Relaxed surfaces of IrPd4Li3Cd4In4 (Fm-3m)

Miller indices refer to the conventional cell with roughly a = 13.0 Å. A slab's termination, or an adsorbate's site, needn't be the most stable one. Unless it was free, the lattice is the bulk crystal's, which may come from another functional.

A (110) slab (16 Cd, 16 In, 4 Ir, 12 Li and 16 Pd atoms), relaxed in RPBE with the first 32 atoms held:
64
Lattice="9.3854 0 0 0 13.273 0 0 0 21.4527" pbc="T T F"
Pd 0 0 9.57
Ir 4.693 0 9.57
In 2.325 1.674 9.57
In 7.06 1.674 9.57
Pd 0 3.318 9.57
Li 4.693 3.36 9.57
Cd 2.38 5.001 9.57
Cd 7.005 5.001 9.57
Pd 0 6.637 9.57
Ir 4.693 6.637 9.57
Cd 2.38 8.272 9.57
Cd 7.005 8.272 9.57
Li 4.693 9.913 9.57
Pd 0 9.955 9.57
In 2.325 11.599 9.57
In 7.06 11.599 9.57
Li 2.317 0 11.946
Li 7.069 0 11.946
Cd 0 1.635 11.95
In 4.693 1.674 11.937
Pd 2.346 3.318 11.916
Pd 7.039 3.318 11.916
In 0 4.962 11.895
Cd 4.693 5.001 11.883
Li 2.376 6.637 11.887
Li 7.009 6.637 11.887
In 0 8.311 11.895
Cd 4.693 8.272 11.883
Pd 2.346 9.955 11.916
Pd 7.039 9.955 11.916
Cd 0 11.638 11.95
In 4.693 11.599 11.937
Li 2.394 0 7.06
Li 6.992 0 7.06
Cd 0 1.628 7.103
In 4.693 1.716 7.083
In 0 4.82 7.142
In 0 8.453 7.142
Cd 0 11.645 7.103
In 4.693 11.558 7.083
Li 2.335 6.637 7.173
Li 7.051 6.637 7.173
Pd 2.365 3.257 7.341
Pd 7.021 3.257 7.341
Cd 4.693 4.923 7.265
Cd 4.693 8.35 7.265
Pd 2.365 10.016 7.341
Pd 7.021 10.016 7.341
Ir 0 6.637 14.004
Ir 0 0 14.105
Pd 4.693 0 14.077
Pd 4.693 3.39 14.12
Pd 4.693 9.883 14.12
Pd 4.693 6.637 14.197
Li 0 3.256 14.415
In 2.363 5.026 14.427
In 7.022 5.026 14.427
In 2.363 8.247 14.427
In 7.022 8.247 14.427
Li 0 10.017 14.415
Cd 2.334 1.589 14.456
Cd 7.051 1.589 14.456
Cd 2.334 11.684 14.456
Cd 7.051 11.684 14.456

A (110) slab (16 Cd, 16 In, 4 Ir, 12 Li and 16 Pd atoms), relaxed in RPBE with the first 32 atoms held:
64
Lattice="9.3854 0 0 0 13.273 0 0 0 21.4527" pbc="T T F"
Cd 2.334 1.589 5.747
Cd 7.051 1.589 5.747
Cd 2.334 11.684 5.747
Cd 7.051 11.684 5.747
Li 0 3.256 5.787
In 2.363 5.026 5.776
In 7.022 5.026 5.776
In 2.363 8.247 5.776
In 7.022 8.247 5.776
Li 0 10.017 5.787
Pd 4.693 6.637 6.005
Ir 0 0 6.098
Pd 4.693 0 6.126
Pd 4.693 3.39 6.083
Pd 4.693 9.883 6.083
Ir 0 6.637 6.199
Li 2.317 0 8.257
Li 7.069 0 8.257
Cd 0 1.635 8.253
In 4.693 1.674 8.265
Pd 2.346 3.318 8.286
Pd 7.039 3.318 8.286
In 0 4.962 8.307
Cd 4.693 5.001 8.32
Li 2.376 6.637 8.316
Li 7.009 6.637 8.316
In 0 8.311 8.307
Cd 4.693 8.272 8.32
Pd 2.346 9.955 8.286
Pd 7.039 9.955 8.286
Cd 0 11.638 8.253
In 4.693 11.599 8.265
Ir 4.693 0 10.404
Pd 0 3.253 10.466
Pd 0 10.02 10.466
Cd 2.36 4.992 10.65
Cd 7.025 4.992 10.65
Cd 2.36 8.281 10.65
Cd 7.025 8.281 10.65
Pd 0 0 10.652
In 2.351 1.602 10.693
In 7.035 1.602 10.693
Li 4.693 3.3 10.652
Ir 4.693 6.637 10.657
Li 4.693 9.973 10.652
In 2.351 11.671 10.693
In 7.035 11.671 10.693
Pd 0 6.637 10.79
Pd 2.392 3.22 12.879
Pd 6.994 3.22 12.879
Cd 4.693 4.912 12.932
Cd 4.693 8.361 12.932
Pd 2.392 10.053 12.879
Pd 6.994 10.053 12.879
In 0 4.733 12.994
Li 2.301 6.637 13.019
Li 7.084 6.637 13.019
In 0 8.54 12.994
Cd 0 1.632 13.08
In 4.693 1.629 13.14
Cd 0 11.641 13.08
In 4.693 11.644 13.14
Li 2.347 0 13.474
Li 7.039 0 13.474

A (110) slab with C added as an adsorbate (1 C, 16 Cd, 16 In, 4 Ir, 12 Li and 16 Pd atoms), relaxed in RPBE with the first 32 atoms held:
65
Lattice="9.3854 0 0 0 13.273 0 0 0 21.4527" pbc="T T F"
Li 2.394 0 5.81
Li 6.992 0 5.81
In 4.693 1.716 5.833
In 4.693 11.558 5.833
Cd 0 1.628 5.853
In 0 4.82 5.892
Li 2.335 6.637 5.923
Li 7.051 6.637 5.923
In 0 8.453 5.892
Cd 0 11.645 5.853
Cd 4.693 4.923 6.015
Cd 4.693 8.35 6.015
Pd 2.365 3.257 6.091
Pd 7.021 3.257 6.091
Pd 2.365 10.016 6.091
Pd 7.021 10.016 6.091
Pd 0 0 8.32
Ir 4.693 0 8.32
In 2.325 1.674 8.32
In 7.06 1.674 8.32
Pd 0 3.318 8.32
Li 4.693 3.36 8.32
Cd 2.38 5.001 8.32
Cd 7.005 5.001 8.32
Pd 0 6.637 8.32
Ir 4.693 6.637 8.32
Cd 2.38 8.272 8.32
Cd 7.005 8.272 8.32
Li 4.693 9.913 8.32
Pd 0 9.955 8.32
In 2.325 11.599 8.32
In 7.06 11.599 8.32
In 4.69 1.663 10.638
Cd 4.69 5.063 10.574
Li 2.32 6.65 10.629
Li 7.059 6.65 10.629
Cd 4.69 8.268 10.569
In 9.383 8.355 10.587
In 4.69 11.611 10.631
Cd 9.383 1.696 10.687
Pd 2.398 3.31 10.667
Pd 6.982 3.31 10.668
In 9.382 4.872 10.66
Pd 2.368 9.979 10.705
Pd 7.011 9.979 10.705
Cd 9.382 11.565 10.655
Li 2.238 0.006 10.881
Li 7.141 0.006 10.88
Ir 9.379 6.657 12.714
Pd 4.687 -0.001 12.806
Pd 4.688 3.436 12.815
Pd 4.687 9.912 12.826
Ir 9.38 0 12.928
Pd 4.686 6.695 12.902
In 2.39 5.085 13.126
In 6.984 5.085 13.126
In 2.354 8.252 13.149
In 7.02 8.252 13.148
Li 9.379 9.948 13.148
Cd 2.336 11.647 13.236
Cd 7.038 11.648 13.236
Cd 2.439 1.751 13.251
Cd 6.936 1.75 13.252
C 9.38 1.556 13.806
Li 9.38 3.695 13.926

A (110) slab with C added as an adsorbate (1 C, 16 Cd, 16 In, 4 Ir, 12 Li and 16 Pd atoms), relaxed in RPBE with the first 32 atoms held:
65
Lattice="9.3854 0 0 0 13.273 0 0 0 21.4527" pbc="T T F"
Li 2.394 0 5.81
Li 6.992 0 5.81
In 4.693 1.716 5.833
In 4.693 11.558 5.833
Cd 0 1.628 5.853
In 0 4.82 5.892
Li 2.335 6.637 5.923
Li 7.051 6.637 5.923
In 0 8.453 5.892
Cd 0 11.645 5.853
Cd 4.693 4.923 6.015
Cd 4.693 8.35 6.015
Pd 2.365 3.257 6.091
Pd 7.021 3.257 6.091
Pd 2.365 10.016 6.091
Pd 7.021 10.016 6.091
Pd 0 0 8.32
Ir 4.693 0 8.32
In 2.325 1.674 8.32
In 7.06 1.674 8.32
Pd 0 3.318 8.32
Li 4.693 3.36 8.32
Cd 2.38 5.001 8.32
Cd 7.005 5.001 8.32
Pd 0 6.637 8.32
Ir 4.693 6.637 8.32
Cd 2.38 8.272 8.32
Cd 7.005 8.272 8.32
Li 4.693 9.913 8.32
Pd 0 9.955 8.32
In 2.325 11.599 8.32
In 7.06 11.599 8.32
Cd 4.663 5.054 10.56
Li 7.06 6.6 10.648
Li 2.319 6.686 10.641
Cd 4.736 8.248 10.571
In 9.34 8.384 10.584
In 4.578 11.589 10.606
Cd 9.304 1.635 10.67
In 4.676 1.689 10.666
Pd 2.36 3.288 10.69
Pd 6.986 3.342 10.656
In 0.027 4.861 10.664
Pd 2.349 9.882 10.7
Pd 7.012 10.043 10.699
Cd 0.071 11.653 10.673
Li 6.997 13.172 10.749
Li 2.243 0.406 11.501
Ir 0.041 6.696 12.685
Pd 4.893 3.551 12.845
Pd 4.701 9.836 12.831
Pd 4.778 13.182 12.766
Pd 4.749 6.646 12.908
Ir 9.287 13.26 12.96
In 2.405 5.021 13.105
Li 0.058 10.054 13.101
Cd 6.992 1.624 13.163
In 7.201 5.041 13.16
In 2.39 8.221 13.175
In 7.063 8.255 13.153
Li 0.422 2.724 13.317
Cd 7.011 11.564 13.281
Cd 2.515 11.567 13.39
C 1.208 0.651 13.959
Cd 3.2 1.842 14.084

A (110) slab with C added as an adsorbate (1 C, 16 Cd, 16 In, 4 Ir, 12 Li and 16 Pd atoms), relaxed in RPBE with the first 32 atoms held:
65
Lattice="9.3854 0 0 0 13.273 0 0 0 21.4527" pbc="T T F"
Li 2.394 0 5.81
Li 6.992 0 5.81
In 4.693 1.716 5.833
In 4.693 11.558 5.833
Cd 0 1.628 5.853
In 0 4.82 5.892
Li 2.335 6.637 5.923
Li 7.051 6.637 5.923
In 0 8.453 5.892
Cd 0 11.645 5.853
Cd 4.693 4.923 6.015
Cd 4.693 8.35 6.015
Pd 2.365 3.257 6.091
Pd 7.021 3.257 6.091
Pd 2.365 10.016 6.091
Pd 7.021 10.016 6.091
Pd 0 0 8.32
Ir 4.693 0 8.32
In 2.325 1.674 8.32
In 7.06 1.674 8.32
Pd 0 3.318 8.32
Li 4.693 3.36 8.32
Cd 2.38 5.001 8.32
Cd 7.005 5.001 8.32
Pd 0 6.637 8.32
Ir 4.693 6.637 8.32
Cd 2.38 8.272 8.32
Cd 7.005 8.272 8.32
Li 4.693 9.913 8.32
Pd 0 9.955 8.32
In 2.325 11.599 8.32
In 7.06 11.599 8.32
In 4.618 1.694 10.645
In 0.003 4.863 10.639
Cd 4.714 5.045 10.565
Li 2.32 6.637 10.628
Cd 4.714 8.229 10.565
In 0.003 8.41 10.639
In 4.618 11.579 10.645
Li 6.982 0 10.727
Cd 0.029 1.619 10.658
Pd 2.37 3.347 10.678
Pd 7.006 3.283 10.659
Li 7.074 6.637 10.676
Pd 2.37 9.926 10.678
Pd 7.006 9.99 10.659
Cd 0.029 11.654 10.658
Li 2.286 0 11.635
Pd 4.95 0 12.735
Ir 0.121 6.637 12.69
Ir 9.258 0 12.933
Pd 4.856 3.541 12.857
Pd 4.861 6.637 12.912
Pd 4.856 9.732 12.857
In 2.46 5.039 13.131
In 2.46 8.234 13.131
Cd 7.064 1.731 13.24
Li 0.411 2.797 13.225
In 7.238 5.007 13.179
In 7.238 8.266 13.179
Li 0.411 10.476 13.225
Cd 7.064 11.542 13.24
C 1.369 0 13.893
Cd 3.141 1.723 14.006
Cd 3.141 11.55 14.006

A (110) slab (16 Cd, 16 In, 4 Ir, 12 Li and 16 Pd atoms), relaxed in RPBE with the first 32 atoms held:
64
Lattice="9.3854 0 0 0 13.273 0 0 0 21.4527" pbc="T T F"
Li 2.394 0 5.81
Li 6.992 0 5.81
In 4.693 1.716 5.833
In 4.693 11.558 5.833
Cd 0 1.628 5.853
In 0 4.82 5.892
Li 2.335 6.637 5.923
Li 7.051 6.637 5.923
In 0 8.453 5.892
Cd 0 11.645 5.853
Cd 4.693 4.923 6.015
Cd 4.693 8.35 6.015
Pd 2.365 3.257 6.091
Pd 7.021 3.257 6.091
Pd 2.365 10.016 6.091
Pd 7.021 10.016 6.091
Pd 0 0 8.32
Ir 4.693 0 8.32
In 2.325 1.674 8.32
In 7.06 1.674 8.32
Pd 0 3.318 8.32
Li 4.693 3.36 8.32
Cd 2.38 5.001 8.32
Cd 7.005 5.001 8.32
Pd 0 6.637 8.32
Ir 4.693 6.637 8.32
Cd 2.38 8.272 8.32
Cd 7.005 8.272 8.32
Li 4.693 9.913 8.32
Pd 0 9.955 8.32
In 2.325 11.599 8.32
In 7.06 11.599 8.32
In 4.697 1.675 10.63
In 0.004 4.901 10.593
Cd 4.697 5.032 10.58
Li 2.336 6.636 10.634
Li 7.058 6.637 10.636
Cd 4.696 8.241 10.58
In 0.004 8.372 10.595
In 4.697 11.598 10.631
Cd 0.005 1.679 10.68
Pd 2.378 3.304 10.7
Pd 7.017 3.303 10.699
Pd 2.378 9.97 10.7
Pd 7.016 9.968 10.699
Cd 0.003 11.592 10.677
Li 7.125 -0.001 10.827
Li 2.268 13.271 10.823
Ir 0.008 6.634 12.678
Pd 4.701 0.001 12.782
Pd 4.701 3.397 12.819
Pd 4.7 9.875 12.819
Ir 0.005 13.269 12.816
Pd 4.702 6.638 12.919
In 2.368 5.035 13.15
In 2.365 8.24 13.149
Cd 2.34 1.585 13.227
Cd 7.059 1.588 13.231
Li 0.007 3.26 13.151
In 7.033 5.034 13.151
In 7.035 8.24 13.151
Li 0.007 10.029 13.152
Cd 2.346 11.687 13.232
Cd 7.054 11.685 13.232
